Relaxed structures: Pd3Sb2S2

One point defect at a time was put into Pd3Sb2S2: Sb-on-S antisite; Sb vacancy. The perfect cell has 28 atoms. Its lattice was held, and the atoms relaxed.

Pd3Sb2S2 (I213), relaxed in MS1 (VASP):
{"group": "I2_13", "cell": {"a": 8.211}, "sites": [["Pd", "12b", 0, 0.25, 0.9608], ["S", "8a", 0.032, 0.468, 0.532], ["Sb", "8a", 0.2357, 0.2357, 0.2357]]}

A neutral Sb-on-S antisite in Pd3Sb2S2 (I213), 28-atom cell, relaxed in r2SCAN (our DFT code) (doubtful):
{"group": "R3", "cell": {"a": 11.659, "c": 14.279}, "sites": [["Pd", "9b", 0.1094, 0.6813, 0.4272], ["Pd", "9b", 0.1104, 0.6811, 0.9314], ["Pd", "9b", 0.1798, 0.0784, 0.0769], ["Pd", "9b", 0.1842, 0.0679, 0.5702], ["S", "3a", 0, 0, 0.4715], ["S", "9b", 0.0249, 0.4789, 0.0103], ["S", "9b", 0.0292, 0.4844, 0.5147], ["Sb", "3a", 0, 0, 0.2374], ["Sb", "3a", 0, 0, 0.728], ["Sb", "3a", 0, 0, 0.9458], ["Sb", "9b", 0.0038, 0.5166, 0.2555], ["Sb", "9b", 0.0131, 0.515, 0.7528]]}

A neutral Sb-on-S antisite in Pd3Sb2S2 (I213), 28-atom cell, relaxed in PBEsol (VASP):
{"group": "R3", "cell": {"a": 11.51, "c": 14.097}, "sites": [["Pd", "9b", 0.1082, 0.6807, 0.4266], ["Pd", "9b", 0.1083, 0.6808, 0.93], ["Pd", "9b", 0.1776, 0.0794, 0.0804], ["Pd", "9b", 0.1843, 0.0696, 0.5697], ["S", "3a", 0, 0, 0.4688], ["S", "9b", 0.0262, 0.4778, 0.0108], ["S", "9b", 0.0319, 0.4835, 0.5149], ["Sb", "3a", 0, 0, 0.2432], ["Sb", "3a", 0, 0, 0.7247], ["Sb", "3a", 0, 0, 0.9436], ["Sb", "9b", 0.0025, 0.5143, 0.2556], ["Sb", "9b", 0.0129, 0.5129, 0.7519]]}

A neutral Sb-on-S antisite in Pd3Sb2S2 (I213), 28-atom cell, relaxed in MS1 (VASP):
{"group": "R3", "cell": {"a": 11.612, "c": 14.222}, "sites": [["Pd", "9b", 0.1095, 0.6813, 0.4278], ["Pd", "9b", 0.1103, 0.6812, 0.9309], ["Pd", "9b", 0.1804, 0.0777, 0.0763], ["Pd", "9b", 0.1842, 0.0689, 0.5704], ["S", "3a", 0, 0, 0.4716], ["S", "9b", 0.0249, 0.4794, 0.0104], ["S", "9b", 0.0292, 0.4843, 0.5145], ["Sb", "3a", 0, 0, 0.2351], ["Sb", "3a", 0, 0, 0.7275], ["Sb", "3a", 0, 0, 0.9452], ["Sb", "9b", 0.0058, 0.5195, 0.2562], ["Sb", "9b", 0.0146, 0.5188, 0.7536]]}

A neutral Sb vacancy in Pd3Sb2S2 (I213), 28-atom cell, relaxed in r2SCAN (our DFT code):
{"group": "R3", "cell": {"a": 11.659, "c": 14.279}, "sites": [["Pd", "9b", 0.0886, 0.6852, 0.9325], ["Pd", "9b", 0.1185, 0.6803, 0.4324], ["Pd", "9b", 0.1723, 0.0589, 0.5663], ["Pd", "9b", 0.1838, 0.0653, 0.0752], ["S", "3a", 0, 0, 0.4595], ["S", "3a", 0, 0, 0.9802], ["S", "9b", 0.0181, 0.4845, 0.006], ["S", "9b", 0.0254, 0.479, 0.5139], ["Sb", "3a", 0, 0, 0.722], ["Sb", "9b", 0.0176, 0.5382, 0.7633], ["Sb", "9b", 0.1523, 0.3534, 0.5766]]}

A neutral Sb vacancy in Pd3Sb2S2 (I213), 28-atom cell, relaxed in PBEsol (VASP):
{"group": "R3", "cell": {"a": 11.51, "c": 14.097}, "sites": [["Pd", "9b", 0.0842, 0.682, 0.9288], ["Pd", "9b", 0.1124, 0.6773, 0.4295], ["Pd", "9b", 0.172, 0.0638, 0.5688], ["Pd", "9b", 0.1822, 0.0687, 0.0755], ["S", "3a", 0, 0, 0.4588], ["S", "3a", 0, 0, 0.9755], ["S", "9b", 0.0214, 0.4826, 0.0073], ["S", "9b", 0.0252, 0.4767, 0.5138], ["Sb", "3a", 0, 0, 0.732], ["Sb", "9b", 0.0126, 0.5264, 0.7589], ["Sb", "9b", 0.1639, 0.3414, 0.582]]}

A neutral Sb vacancy in Pd3Sb2S2 (I213), 28-atom cell, relaxed in MS1 (VASP):
{"group": "R3", "cell": {"a": 11.612, "c": 14.222}, "sites": [["Pd", "9b", 0.0851, 0.6848, 0.9307], ["Pd", "9b", 0.1155, 0.6769, 0.43], ["Pd", "9b", 0.1718, 0.0613, 0.5651], ["Pd", "9b", 0.1846, 0.0686, 0.0761], ["S", "3a", 0, 0, 0.4574], ["S", "3a", 0, 0, 0.9808], ["S", "9b", 0.0161, 0.4832, 0.0054], ["S", "9b", 0.0269, 0.4784, 0.5141], ["Sb", "3a", 0, 0, 0.7247], ["Sb", "9b", 0.0178, 0.534, 0.7615], ["Sb", "9b", 0.1675, 0.3407, 0.5828]]}
